Computed properties of NbV7B8 (C2)

NbV7B8 was derived from VB (I41/amd; itself a constructed crystal) by replacing 12.5% of the V by Nb in an ordered pattern.

r2SCAN: meta-GGA DFT (our DFT code), gave the structure
HSE06: hybrid DFT (our DFT code), relaxed for itself
PET-OMat-S: machine-learned potential, relaxed for itself

Computing times, on virtual CPUs of a shared AMD EPYC server
Method | k-points | One run
r2SCAN (our DFT code) | 8×8×8 | 2.4 min on 2 CPUs
r2SCAN (VASP) | 8×8×8 | not given
r2SCAN+D3(BJ) (our DFT code) | 8×8×8 | 2.9 min on 1 CPU
HSE12s (our DFT code) | 8×8×8 | 2.4 min on 12 CPUs
HSE06 (our DFT code) | 8×8×8 | 2.7 min on 12 CPUs
PET-OMat-S | n/a | under 1 s on 1 CPU
One run is the wall time to compute the 16-atom cell from scratch, at fixed geometry with those k-points, plus any analysis of its bands, orbitals and charges, which differs between methods.

HSE06 tends to make a metal's bands too wide and its moments too large, so a GGA is often nearer to measurement. The density of states is a broadened average over interpolated bands, and can be 20% or more from the value at the Fermi level itself.

The crystal is monoclinic (C2). Its primitive cell in fractional coordinates:
a, b, c = 4.275, 4.275, 8.42 Å; α, β, γ = 90.03°, 104.71°, 89.88°
B 0.6523 0.5 0.3045
B 0.1553 0 0.3105
B 0.3415 0.249 0.1855
B 0.844 0.751 0.1855
B 0.6547 0.2463 0.817
B 0.1623 0.7537 0.817
B 0.8475 0 0.6949
B 0.3474 0.5 0.6948
Nb 0.7989 0.5 0.5978
V 0.3014 0 0.6027
V 0.2005 0.25 0.901
V 0.7005 0.75 0.901
V 0.8009 0.2498 0.1012
V 0.3003 0.7502 0.1012
V 0.6963 0 0.3926
V 0.1964 0.5 0.3927

Formation energy (eV/atom): r2SCAN gives −0.866, HSE06 gives −0.946, PET-OMat-S gives −0.793
Volume per atom (Å³): r2SCAN gives 9.30, HSE06 gives 9.14, PET-OMat-S gives 9.46
Bulk modulus (GPa): PET-OMat-S gives 262
Density of states within 0.4 eV of E_F (states/eV per atom): r2SCAN gives 0.34, HSE06 gives 0.26

It has no band gap in r2SCAN, and the states at the Fermi level are mainly V d. It has none in HSE12s or HSE06 either.

At 0 K, PET-OMat-S finds no imaginary vibration in a supercell of 64 atoms. Its r2SCAN energy of mixing from VB and NbB in the I41/amd structure is +32 meV/atom.